Relaxed surfaces of Pd16S7 (I-43m)

Miller indices refer to the conventional cell with roughly a = 8.9 Å. A slab's termination, or an adsorbate's site, needn't be the most stable one. Unless it was free, the lattice is the bulk crystal's, which may come from another functional.

A (211) slab (48 Pd and 21 S atoms), relaxed in RPBE with the first 34 atoms held:
69
Lattice="7.9067 0 0 0 12.9116 0 0 0 26.8416" pbc="T T F"
S 0 0 10.867
Pd 1.808 6.456 10.867
S 5.417 6.456 10.867
Pd 5.689 0 11.501
Pd 0.44 2.177 11.49
Pd 0.44 10.735 11.49
S 0.83 4.423 12.041
S 0.83 8.489 12.041
S 3.466 0 12.247
Pd 3.054 3.777 12.414
Pd 3.054 9.135 12.414
Pd 7.304 6.456 12.572
S 5.271 3.228 12.731
Pd 3.972 6.456 12.715
S 5.271 9.684 12.731
Pd 2.033 1.476 13.742
Pd 6.608 1.6 13.671
Pd 6.608 11.311 13.671
Pd 2.033 11.435 13.742
Pd 0.44 3.777 14.262
Pd 5.711 4.855 14.304
Pd 5.711 8.056 14.304
Pd 0.44 9.135 14.262
S 0.146 0 14.594
Pd 4.444 0 14.594
S 2.636 6.456 14.594
Pd 3.076 4.279 15.217
Pd 0.418 6.456 15.228
Pd 3.076 8.632 15.217
S 3.466 2.033 15.768
S 3.466 10.879 15.768
S 6.101 6.456 15.974
Pd 5.689 2.679 16.141
Pd 5.689 10.233 16.141
Pd 7.131 0 8.344
S 5.988 1.993 8.318
S 5.988 10.918 8.318
Pd 0.323 2.673 8.761
Pd 0.323 10.238 8.761
Pd 4.496 0 8.918
S 2.525 3.299 8.981
S 2.525 9.613 8.981
Pd 1.654 0 9.262
Pd 3.929 4.866 9.942
Pd 3.929 8.045 9.942
Pd 7.267 4.936 10.237
Pd 7.267 7.976 10.237
Pd 5.684 2.685 10.507
Pd 5.684 10.227 10.507
Pd 3.093 1.745 10.629
Pd 3.093 11.167 10.629
Pd 2.107 0 16.318
Pd 6.68 0 16.525
S 0.012 3.351 16.553
S 0.012 9.56 16.553
Pd 4.655 5.057 17.35
Pd 4.655 7.855 17.35
Pd 1.486 4.964 17.441
Pd 1.486 7.947 17.441
Pd 3.161 2.677 17.908
Pd 3.161 10.235 17.908
Pd 0.545 1.659 18.001
Pd 0.545 11.252 18.001
S 3.037 6.456 18.341
S 5.334 0 18.411
Pd 5.814 2.127 18.814
Pd 5.814 10.784 18.814
Pd 3.143 0 18.868
S 0.95 0 19.574

A (211) slab (48 Pd and 21 S atoms), relaxed in RPBE with the first 37 atoms held:
69
Lattice="7.9067 0 0 0 12.9116 0 0 0 26.8416" pbc="T T F"
S 0.95 0 6.017
Pd 3.143 0 6.724
Pd 5.814 2.127 6.778
Pd 5.814 10.784 6.778
S 5.334 0 7.181
S 3.037 6.456 7.251
Pd 0.545 1.659 7.591
Pd 0.545 11.252 7.591
Pd 3.161 2.677 7.684
Pd 3.161 10.235 7.684
Pd 1.486 4.964 8.15
Pd 4.655 5.057 8.242
Pd 1.486 7.947 8.15
Pd 4.655 7.855 8.242
S 0.012 3.351 9.038
S 0.012 9.56 9.038
Pd 6.68 0 9.067
Pd 2.107 0 9.273
Pd 5.689 2.679 9.45
Pd 5.689 10.233 9.45
S 6.101 6.456 9.617
S 3.466 2.033 9.823
S 3.466 10.879 9.823
Pd 3.076 4.279 10.374
Pd 0.418 6.456 10.363
Pd 3.076 8.632 10.374
S 0.146 0 10.997
Pd 4.444 0 10.997
S 2.636 6.456 10.997
Pd 0.44 3.777 11.33
Pd 5.711 4.855 11.287
Pd 5.711 8.056 11.287
Pd 0.44 9.135 11.33
Pd 2.033 1.476 11.849
Pd 2.033 11.435 11.849
Pd 6.608 1.6 11.921
Pd 6.608 11.311 11.921
S 5.26 3.23 12.865
Pd 3.996 6.456 12.907
Pd 7.389 6.456 12.883
S 5.26 9.681 12.865
Pd 3.031 3.824 13.148
Pd 3.031 9.087 13.148
S 3.47 0 13.338
S 0.8 4.436 13.547
S 0.8 8.475 13.547
Pd 5.7 0 14.09
Pd 0.368 2.184 14.136
Pd 0.368 10.728 14.136
Pd 1.753 6.456 14.573
S 7.901 0 14.824
Pd 3.004 1.732 14.912
Pd 3.004 11.18 14.912
S 5.202 6.456 14.988
Pd 5.588 2.69 15.1
Pd 5.588 10.222 15.1
Pd 7.13 4.989 15.245
Pd 7.13 7.922 15.245
Pd 3.74 4.796 15.72
Pd 3.74 8.116 15.72
Pd 1.674 0 16.427
S 2.371 3.18 16.631
S 2.371 9.731 16.631
Pd 4.44 0 16.662
Pd 0.144 2.68 16.837
Pd 0.144 10.231 16.837
Pd 7.082 0 17.192
S 5.829 1.963 17.288
S 5.829 10.949 17.288

A (211) slab with C added as an adsorbate (1 C, 48 Pd and 21 S atoms), relaxed in RPBE with the first 37 atoms held:
70
Lattice="7.9067 0 0 0 12.9116 0 0 0 26.8416" pbc="T T F"
S 0.95 0 6.017
Pd 3.143 0 6.724
Pd 5.814 2.127 6.778
Pd 5.814 10.784 6.778
S 5.334 0 7.181
S 3.037 6.456 7.251
Pd 0.545 1.659 7.591
Pd 0.545 11.252 7.591
Pd 3.161 2.677 7.684
Pd 3.161 10.235 7.684
Pd 1.486 4.964 8.15
Pd 4.655 5.057 8.242
Pd 1.486 7.947 8.15
Pd 4.655 7.855 8.242
S 0.012 3.351 9.038
S 0.012 9.56 9.038
Pd 6.68 0 9.067
Pd 2.107 0 9.273
Pd 5.689 2.679 9.45
Pd 5.689 10.233 9.45
S 6.101 6.456 9.617
S 3.466 2.033 9.823
S 3.466 10.879 9.823
Pd 3.076 4.279 10.374
Pd 0.418 6.456 10.363
Pd 3.076 8.632 10.374
S 0.146 0 10.997
Pd 4.444 0 10.997
S 2.636 6.456 10.997
Pd 0.44 3.777 11.33
Pd 5.711 4.855 11.287
Pd 5.711 8.056 11.287
Pd 0.44 9.135 11.33
Pd 2.033 1.476 11.849
Pd 2.033 11.435 11.849
Pd 6.608 1.6 11.921
Pd 6.608 11.311 11.921
S 5.232 9.712 12.802
S 5.31 3.23 12.905
Pd 3.995 6.446 12.861
Pd 7.252 6.584 13.041
Pd 3.084 3.831 13.154
Pd 3.037 9.143 13.18
S 3.393 12.777 13.248
S 0.856 8.422 13.534
S 0.858 4.352 13.566
Pd 0.462 10.655 14.093
Pd 5.585 12.845 14.057
Pd 0.404 2.121 14.158
Pd 1.806 6.421 14.56
Pd 3.064 1.675 14.733
S 7.798 12.821 14.713
S 5.324 6.297 14.81
Pd 5.736 10.054 15.001
Pd 5.721 2.595 15.121
Pd 3.155 11.304 15.14
Pd 7.22 4.96 15.271
Pd 4 7.995 15.645
Pd 7.545 8.094 15.583
Pd 3.883 4.734 15.743
Pd 1.442 0.329 16.552
C 2.796 1.783 16.732
S 3.101 9.711 16.843
Pd 0.947 10.367 16.781
Pd 6.774 12.254 16.816
Pd 4.213 0.432 16.943
Pd 0.25 2.81 16.923
S 6.207 1.63 17.21
S 2.517 3.422 17.156
S 6.642 9.853 17.164

A (211) slab with C added as an adsorbate (1 C, 48 Pd and 21 S atoms), relaxed in RPBE with the first 32 atoms held:
70
Lattice="7.9067 0 0 0 12.9116 0 0 0 26.8416" pbc="T T F"
Pd 7.131 0 7.094
S 5.988 1.993 7.068
S 5.988 10.918 7.068
Pd 0.323 2.673 7.511
Pd 0.323 10.238 7.511
Pd 4.496 0 7.668
S 2.525 3.299 7.731
S 2.525 9.613 7.731
Pd 1.654 0 8.012
Pd 3.929 4.866 8.692
Pd 3.929 8.045 8.692
Pd 7.267 4.936 8.987
Pd 7.267 7.976 8.987
Pd 5.684 2.685 9.257
Pd 5.684 10.227 9.257
Pd 3.093 1.745 9.379
Pd 3.093 11.167 9.379
S 0 0 9.617
Pd 1.808 6.456 9.617
S 5.417 6.456 9.617
Pd 0.44 2.177 10.24
Pd 0.44 10.735 10.24
Pd 5.689 0 10.251
S 0.83 4.423 10.791
S 0.83 8.489 10.791
S 3.466 0 10.997
Pd 3.054 3.777 11.164
Pd 3.054 9.135 11.164
Pd 7.304 6.456 11.322
S 5.271 3.228 11.481
Pd 3.972 6.456 11.465
S 5.271 9.684 11.481
Pd 6.619 11.333 12.396
Pd 1.99 1.483 12.501
Pd 6.618 1.617 12.457
Pd 2.026 11.412 12.53
Pd 0.421 3.819 13.037
Pd 5.683 8.022 13.034
Pd 0.379 9.097 13.033
Pd 5.708 4.873 13.073
Pd 4.5 0.017 13.331
S 2.627 6.404 13.322
S 0.103 0.009 13.401
Pd 3.095 4.201 13.93
Pd 3.038 8.614 13.925
Pd 0.448 6.455 14.038
S 3.471 1.933 14.345
S 3.472 10.843 14.413
S 6.11 6.49 14.749
Pd 5.716 10.192 14.78
Pd 5.802 2.762 15.046
Pd 2.123 12.903 15.059
S 0.209 3.383 15.316
S 0.008 9.586 15.306
Pd 6.634 12.862 15.308
Pd 4.629 7.866 16.101
Pd 1.586 5.01 16.222
Pd 4.652 5.08 16.223
Pd 1.434 8.008 16.212
Pd 3.247 2.633 16.639
Pd 3.166 10.25 16.576
Pd 0.563 1.621 16.726
Pd 0.55 11.28 16.75
C 5.064 3.319 16.882
S 2.975 6.606 17.232
S 5.361 12.545 17.251
Pd 5.859 10.379 17.476
Pd 3.159 12.858 17.63
Pd 5.853 1.845 17.802
S 0.957 0.016 18.342

A (211) slab (48 Pd and 21 S atoms), relaxed in RPBE with the first 37 atoms held:
69
Lattice="7.9067 0 0 0 12.9116 0 0 0 26.8416" pbc="T T F"
S 0.95 0 6.017
Pd 3.143 0 6.724
Pd 5.814 2.127 6.778
Pd 5.814 10.784 6.778
S 5.334 0 7.181
S 3.037 6.456 7.251
Pd 0.545 1.659 7.591
Pd 0.545 11.252 7.591
Pd 3.161 2.677 7.684
Pd 3.161 10.235 7.684
Pd 1.486 4.964 8.15
Pd 4.655 5.057 8.242
Pd 1.486 7.947 8.15
Pd 4.655 7.855 8.242
S 0.012 3.351 9.038
S 0.012 9.56 9.038
Pd 6.68 0 9.067
Pd 2.107 0 9.273
Pd 5.689 2.679 9.45
Pd 5.689 10.233 9.45
S 6.101 6.456 9.617
S 3.466 2.033 9.823
S 3.466 10.879 9.823
Pd 3.076 4.279 10.374
Pd 0.418 6.456 10.363
Pd 3.076 8.632 10.374
S 0.146 0 10.997
Pd 4.444 0 10.997
S 2.636 6.456 10.997
Pd 0.44 3.777 11.33
Pd 5.711 4.855 11.287
Pd 5.711 8.056 11.287
Pd 0.44 9.135 11.33
Pd 2.033 1.476 11.849
Pd 2.033 11.435 11.849
Pd 6.608 1.6 11.921
Pd 6.608 11.311 11.921
S 5.258 9.697 12.826
S 5.277 3.223 12.902
Pd 3.921 6.399 12.934
Pd 7.427 6.638 12.951
Pd 3.034 3.811 13.133
Pd 3.076 9.129 13.198
S 3.408 12.854 13.257
S 0.893 8.427 13.545
S 0.778 4.349 13.593
Pd 0.376 2.088 14.114
Pd 0.451 10.651 14.088
Pd 5.607 12.843 14.077
Pd 3.021 1.648 14.73
Pd 1.78 6.268 14.7
S 7.819 12.798 14.74
Pd 5.74 9.969 15.039
Pd 5.734 2.592 15.137
Pd 6.941 5.108 15.105
S 4.793 6.037 15.102
Pd 3.182 11.385 15.123
Pd 7.704 8.145 15.593
Pd 3.54 4.263 15.837
Pd 3.858 8.034 15.76
Pd 1.389 0.325 16.518
Pd 0.296 2.876 16.739
Pd 0.987 10.475 16.786
Pd 6.708 12.273 16.835
S 3.161 9.884 16.886
Pd 4.192 0.643 16.975
S 2.611 2.432 17.05
S 6.264 1.646 17.213
S 6.706 9.845 17.175

A (211) slab (48 Pd and 21 S atoms), relaxed in RPBE with the first 32 atoms held:
69
Lattice="7.9067 0 0 0 12.9116 0 0 0 26.8416" pbc="T T F"
Pd 7.131 0 7.094
S 5.988 1.993 7.068
S 5.988 10.918 7.068
Pd 0.323 2.673 7.511
Pd 0.323 10.238 7.511
Pd 4.496 0 7.668
S 2.525 3.299 7.731
S 2.525 9.613 7.731
Pd 1.654 0 8.012
Pd 3.929 4.866 8.692
Pd 3.929 8.045 8.692
Pd 7.267 4.936 8.987
Pd 7.267 7.976 8.987
Pd 5.684 2.685 9.257
Pd 5.684 10.227 9.257
Pd 3.093 1.745 9.379
Pd 3.093 11.167 9.379
S 0 0 9.617
Pd 1.808 6.456 9.617
S 5.417 6.456 9.617
Pd 0.44 2.177 10.24
Pd 0.44 10.735 10.24
Pd 5.689 0 10.251
S 0.83 4.423 10.791
S 0.83 8.489 10.791
S 3.466 0 10.997
Pd 3.054 3.777 11.164
Pd 3.054 9.135 11.164
Pd 7.304 6.456 11.322
S 5.271 3.228 11.481
Pd 3.972 6.456 11.465
S 5.271 9.684 11.481
Pd 6.626 1.59 12.406
Pd 6.624 11.322 12.407
Pd 2.013 1.5 12.535
Pd 2.008 11.415 12.534
Pd 0.383 3.826 13.047
Pd 0.38 9.086 13.044
Pd 5.681 4.889 13.051
Pd 5.678 8.026 13.052
Pd 4.495 0.003 13.317
S 2.586 6.456 13.296
S 0.131 0 13.374
Pd 3.048 4.245 13.906
Pd 3.044 8.666 13.909
Pd 0.422 6.456 14.057
S 3.539 2.025 14.417
S 3.535 10.885 14.423
S 6.071 6.457 14.762
Pd 5.76 2.742 14.854
Pd 5.757 10.175 14.858
Pd 2.179 12.909 15.07
Pd 6.672 0.004 15.297
S 0.053 3.383 15.335
S 0.048 9.533 15.332
Pd 4.623 5.061 16.071
Pd 4.621 7.862 16.073
Pd 1.542 4.968 16.221
Pd 1.53 7.948 16.224
Pd 3.195 2.628 16.566
Pd 3.184 10.281 16.572
Pd 0.578 1.654 16.736
Pd 0.568 11.261 16.737
S 3.065 6.463 17.145
S 5.363 0.012 17.207
Pd 5.849 2.159 17.512
Pd 5.831 10.774 17.516
Pd 3.169 0.001 17.639
S 0.968 0 18.314

A (211) slab with O added as an adsorbate (1 O, 48 Pd and 21 S atoms), relaxed in RPBE with the first 32 atoms held:
70
Lattice="7.9067 0 0 0 12.9116 0 0 0 26.8416" pbc="T T F"
Pd 7.131 0 7.094
S 5.988 1.993 7.068
S 5.988 10.918 7.068
Pd 0.323 2.673 7.511
Pd 0.323 10.238 7.511
Pd 4.496 0 7.668
S 2.525 3.299 7.731
S 2.525 9.613 7.731
Pd 1.654 0 8.012
Pd 3.929 4.866 8.692
Pd 3.929 8.045 8.692
Pd 7.267 4.936 8.987
Pd 7.267 7.976 8.987
Pd 5.684 2.685 9.257
Pd 5.684 10.227 9.257
Pd 3.093 1.745 9.379
Pd 3.093 11.167 9.379
S 0 0 9.617
Pd 1.808 6.456 9.617
S 5.417 6.456 9.617
Pd 0.44 2.177 10.24
Pd 0.44 10.735 10.24
Pd 5.689 0 10.251
S 0.83 4.423 10.791
S 0.83 8.489 10.791
S 3.466 0 10.997
Pd 3.054 3.777 11.164
Pd 3.054 9.135 11.164
Pd 7.304 6.456 11.322
S 5.271 3.228 11.481
Pd 3.972 6.456 11.465
S 5.271 9.684 11.481
Pd 6.631 1.58 12.415
Pd 6.631 11.331 12.415
Pd 2.014 1.489 12.503
Pd 2.014 11.423 12.503
Pd 0.389 3.818 13.053
Pd 5.689 4.879 13.05
Pd 5.689 8.033 13.05
Pd 0.389 9.094 13.053
S 0.2 0 13.268
S 2.583 6.456 13.285
Pd 4.496 0 13.364
Pd 3.052 4.25 13.898
Pd 3.052 8.662 13.898
Pd 0.429 6.456 14.056
S 3.542 2.024 14.436
S 3.542 10.888 14.436
S 6.085 6.456 14.742
Pd 5.749 2.712 14.923
Pd 5.749 10.199 14.923
Pd 2.218 0 15.083
Pd 6.805 0 15.133
S 0.051 3.354 15.35
S 0.051 9.558 15.35
Pd 4.636 5.071 16.028
Pd 4.636 7.841 16.028
Pd 1.54 4.952 16.213
Pd 1.54 7.959 16.213
Pd 3.251 2.653 16.574
Pd 3.251 10.259 16.574
Pd 0.615 1.617 16.744
Pd 0.615 11.294 16.744
S 3.065 6.456 17.118
Pd 5.74 1.401 17.342
Pd 5.74 11.511 17.342
Pd 3.226 0 17.665
S 1.019 0 18.339
S 5.063 0 18.911
O 5.336 0 20.371

A (211) slab with O added as an adsorbate (1 O, 48 Pd and 21 S atoms), relaxed in RPBE with the first 37 atoms held:
70
Lattice="7.9067 0 0 0 12.9116 0 0 0 26.8416" pbc="T T F"
S 0.95 0 6.017
Pd 3.143 0 6.724
Pd 5.814 2.127 6.778
Pd 5.814 10.784 6.778
S 5.334 0 7.181
S 3.037 6.456 7.251
Pd 0.545 1.659 7.591
Pd 0.545 11.252 7.591
Pd 3.161 2.677 7.684
Pd 3.161 10.235 7.684
Pd 1.486 4.964 8.15
Pd 4.655 5.057 8.242
Pd 1.486 7.947 8.15
Pd 4.655 7.855 8.242
S 0.012 3.351 9.038
S 0.012 9.56 9.038
Pd 6.68 0 9.067
Pd 2.107 0 9.273
Pd 5.689 2.679 9.45
Pd 5.689 10.233 9.45
S 6.101 6.456 9.617
S 3.466 2.033 9.823
S 3.466 10.879 9.823
Pd 3.076 4.279 10.374
Pd 0.418 6.456 10.363
Pd 3.076 8.632 10.374
S 0.146 0 10.997
Pd 4.444 0 10.997
S 2.636 6.456 10.997
Pd 0.44 3.777 11.33
Pd 5.711 4.855 11.287
Pd 5.711 8.056 11.287
Pd 0.44 9.135 11.33
Pd 2.033 1.476 11.849
Pd 2.033 11.435 11.849
Pd 6.608 1.6 11.921
Pd 6.608 11.311 11.921
S 5.262 3.228 12.869
Pd 3.986 6.465 12.899
Pd 7.394 6.454 12.875
S 5.272 9.678 12.882
Pd 3.036 3.833 13.148
Pd 3.038 9.099 13.164
S 3.446 12.905 13.341
S 0.8 8.472 13.543
S 0.797 4.414 13.552
Pd 5.674 0.003 14.066
Pd 0.364 2.167 14.146
Pd 0.325 10.716 14.13
Pd 1.74 6.444 14.565
Pd 3.011 1.744 14.897
Pd 2.935 11.2 14.934
S 7.861 12.894 14.858
S 5.203 6.455 14.964
Pd 5.596 2.683 15.108
Pd 7.115 4.991 15.234
Pd 7.088 7.936 15.217
Pd 5.525 10.228 15.159
Pd 3.751 4.807 15.73
Pd 3.725 8.078 15.733
Pd 1.643 0.085 16.441
Pd 4.49 0.003 16.626
S 2.377 3.185 16.619
S 2.343 9.698 16.608
Pd 0.154 2.725 16.843
Pd 0.129 10.294 16.836
S 5.833 2.019 17.324
S 5.858 11.019 17.303
Pd 7.08 0.046 17.357
O 5.3 10.42 18.559

A (211) slab (48 Pd and 21 S atoms), relaxed in RPBE with the first 32 atoms held:
69
Lattice="7.9067 0 0 0 12.9116 0 0 0 26.8416" pbc="T T F"
Pd 7.131 0 7.094
S 5.988 1.993 7.068
S 5.988 10.918 7.068
Pd 0.323 2.673 7.511
Pd 0.323 10.238 7.511
Pd 4.496 0 7.668
S 2.525 3.299 7.731
S 2.525 9.613 7.731
Pd 1.654 0 8.012
Pd 3.929 4.866 8.692
Pd 3.929 8.045 8.692
Pd 7.267 4.936 8.987
Pd 7.267 7.976 8.987
Pd 5.684 2.685 9.257
Pd 5.684 10.227 9.257
Pd 3.093 1.745 9.379
Pd 3.093 11.167 9.379
S 0 0 9.617
Pd 1.808 6.456 9.617
S 5.417 6.456 9.617
Pd 0.44 2.177 10.24
Pd 0.44 10.735 10.24
Pd 5.689 0 10.251
S 0.83 4.423 10.791
S 0.83 8.489 10.791
S 3.466 0 10.997
Pd 3.054 3.777 11.164
Pd 3.054 9.135 11.164
Pd 7.304 6.456 11.322
S 5.271 3.228 11.481
Pd 3.972 6.456 11.465
S 5.271 9.684 11.481
Pd 6.629 1.584 12.413
Pd 6.629 11.327 12.413
Pd 2.024 1.494 12.518
Pd 2.024 11.417 12.518
Pd 5.691 4.881 13.045
Pd 5.691 8.031 13.045
Pd 0.389 3.823 13.052
Pd 0.389 9.088 13.052
S 0.179 0 13.291
S 2.603 6.456 13.303
Pd 4.503 0 13.37
Pd 3.054 4.235 13.899
Pd 3.054 8.676 13.899
Pd 0.44 6.456 14.062
S 3.532 2.016 14.439
S 3.532 10.895 14.439
S 6.093 6.456 14.736
Pd 5.753 2.716 14.907
Pd 5.753 10.196 14.907
Pd 2.21 0 15.102
Pd 6.815 0 15.173
S 0.046 3.372 15.352
S 0.046 9.539 15.352
Pd 4.644 5.07 16.019
Pd 4.644 7.842 16.019
Pd 1.561 4.945 16.216
Pd 1.561 7.967 16.216
Pd 3.305 2.632 16.594
Pd 3.305 10.279 16.594
Pd 0.644 1.64 16.738
Pd 0.644 11.271 16.738
S 3.081 6.456 17.12
Pd 5.795 1.406 17.322
Pd 5.795 11.505 17.322
Pd 3.35 0 17.668
S 1.165 0 18.262
S 5.198 0 19.002

A (211) slab with C added as an adsorbate (1 C, 48 Pd and 21 S atoms), relaxed in RPBE with the first 32 atoms held:
70
Lattice="7.9067 0 0 0 12.9116 0 0 0 26.8416" pbc="T T F"
Pd 7.131 0 7.094
S 5.988 1.993 7.068
S 5.988 10.918 7.068
Pd 0.323 2.673 7.511
Pd 0.323 10.238 7.511
Pd 4.496 0 7.668
S 2.525 3.299 7.731
S 2.525 9.613 7.731
Pd 1.654 0 8.012
Pd 3.929 4.866 8.692
Pd 3.929 8.045 8.692
Pd 7.267 4.936 8.987
Pd 7.267 7.976 8.987
Pd 5.684 2.685 9.257
Pd 5.684 10.227 9.257
Pd 3.093 1.745 9.379
Pd 3.093 11.167 9.379
S 0 0 9.617
Pd 1.808 6.456 9.617
S 5.417 6.456 9.617
Pd 0.44 2.177 10.24
Pd 0.44 10.735 10.24
Pd 5.689 0 10.251
S 0.83 4.423 10.791
S 0.83 8.489 10.791
S 3.466 0 10.997
Pd 3.054 3.777 11.164
Pd 3.054 9.135 11.164
Pd 7.304 6.456 11.322
S 5.271 3.228 11.481
Pd 3.972 6.456 11.465
S 5.271 9.684 11.481
Pd 6.616 1.589 12.43
Pd 6.622 11.323 12.415
Pd 1.998 1.489 12.488
Pd 2.018 11.437 12.531
Pd 0.425 3.808 13.037
Pd 5.711 4.877 13.048
Pd 5.7 8.036 13.046
Pd 0.393 9.096 13.046
S 2.617 6.454 13.309
S 0.153 12.906 13.314
Pd 4.5 12.897 13.378
Pd 3.104 4.258 13.931
Pd 3.056 8.659 13.905
Pd 0.449 6.456 14.041
S 3.502 1.976 14.3
S 3.518 10.878 14.46
S 6.113 6.453 14.739
Pd 5.732 10.198 14.935
Pd 5.852 2.777 14.973
Pd 2.227 0.047 15.122
Pd 6.745 12.884 15.174
S 0.23 3.347 15.316
S 0.038 9.581 15.326
Pd 4.605 7.79 16.02
Pd 1.583 4.995 16.234
Pd 1.506 8.015 16.206
Pd 4.685 5.003 16.283
Pd 3.176 2.606 16.633
Pd 3.269 10.253 16.609
Pd 0.564 1.579 16.732
Pd 0.593 11.295 16.734
C 5.035 3.167 16.8
S 2.999 6.556 17.228
Pd 5.684 11.597 17.342
Pd 5.725 1.505 17.459
Pd 3.179 12.848 17.757
S 0.979 12.901 18.335
S 5.022 12.89 19.106

A (211) slab with C added as an adsorbate (1 C, 48 Pd and 21 S atoms), relaxed in RPBE with the first 32 atoms held:
70
Lattice="7.9067 0 0 0 12.9116 0 0 0 26.8416" pbc="T T F"
Pd 7.131 0 7.094
S 5.988 1.993 7.068
S 5.988 10.918 7.068
Pd 0.323 2.673 7.511
Pd 0.323 10.238 7.511
Pd 4.496 0 7.668
S 2.525 3.299 7.731
S 2.525 9.613 7.731
Pd 1.654 0 8.012
Pd 3.929 4.866 8.692
Pd 3.929 8.045 8.692
Pd 7.267 4.936 8.987
Pd 7.267 7.976 8.987
Pd 5.684 2.685 9.257
Pd 5.684 10.227 9.257
Pd 3.093 1.745 9.379
Pd 3.093 11.167 9.379
S 0 0 9.617
Pd 1.808 6.456 9.617
S 5.417 6.456 9.617
Pd 0.44 2.177 10.24
Pd 0.44 10.735 10.24
Pd 5.689 0 10.251
S 0.83 4.423 10.791
S 0.83 8.489 10.791
S 3.466 0 10.997
Pd 3.054 3.777 11.164
Pd 3.054 9.135 11.164
Pd 7.304 6.456 11.322
S 5.271 3.228 11.481
Pd 3.972 6.456 11.465
S 5.271 9.684 11.481
Pd 6.628 1.569 12.404
Pd 6.621 11.319 12.429
Pd 1.995 11.391 12.463
Pd 2.028 1.478 12.555
Pd 0.418 3.793 13.037
Pd 5.704 4.883 13.049
Pd 5.67 8.05 13.083
Pd 0.382 9.056 13.066
S 2.531 6.542 13.243
S 0.255 12.89 13.208
Pd 4.398 12.907 13.388
Pd 3.061 4.396 13.879
Pd 3.04 8.687 13.91
Pd 0.392 6.406 14.041
S 3.653 2.226 14.412
S 3.569 10.89 14.56
S 6.057 6.448 14.757
Pd 5.852 2.791 14.908
Pd 6.827 0.075 15.018
Pd 5.802 10.193 15.003
Pd 1.865 12.674 15.011
S 0.121 3.449 15.334
S 0.071 9.43 15.39
Pd 4.623 5.066 16.048
Pd 4.596 7.864 16.032
Pd 1.471 7.753 16.212
Pd 4.405 12.412 16.246
Pd 1.728 4.778 16.335
Pd 0.711 1.713 16.635
Pd 2.832 10.12 16.579
Pd 3.445 2.377 16.715
Pd 0.16 11.231 16.785
S 3.109 6.462 17.2
Pd 6.044 1.23 17.455
C 4.154 0.776 17.887
Pd 2.278 12.696 17.972
S 7.869 0.052 18.301
S 3.427 1.664 19.145
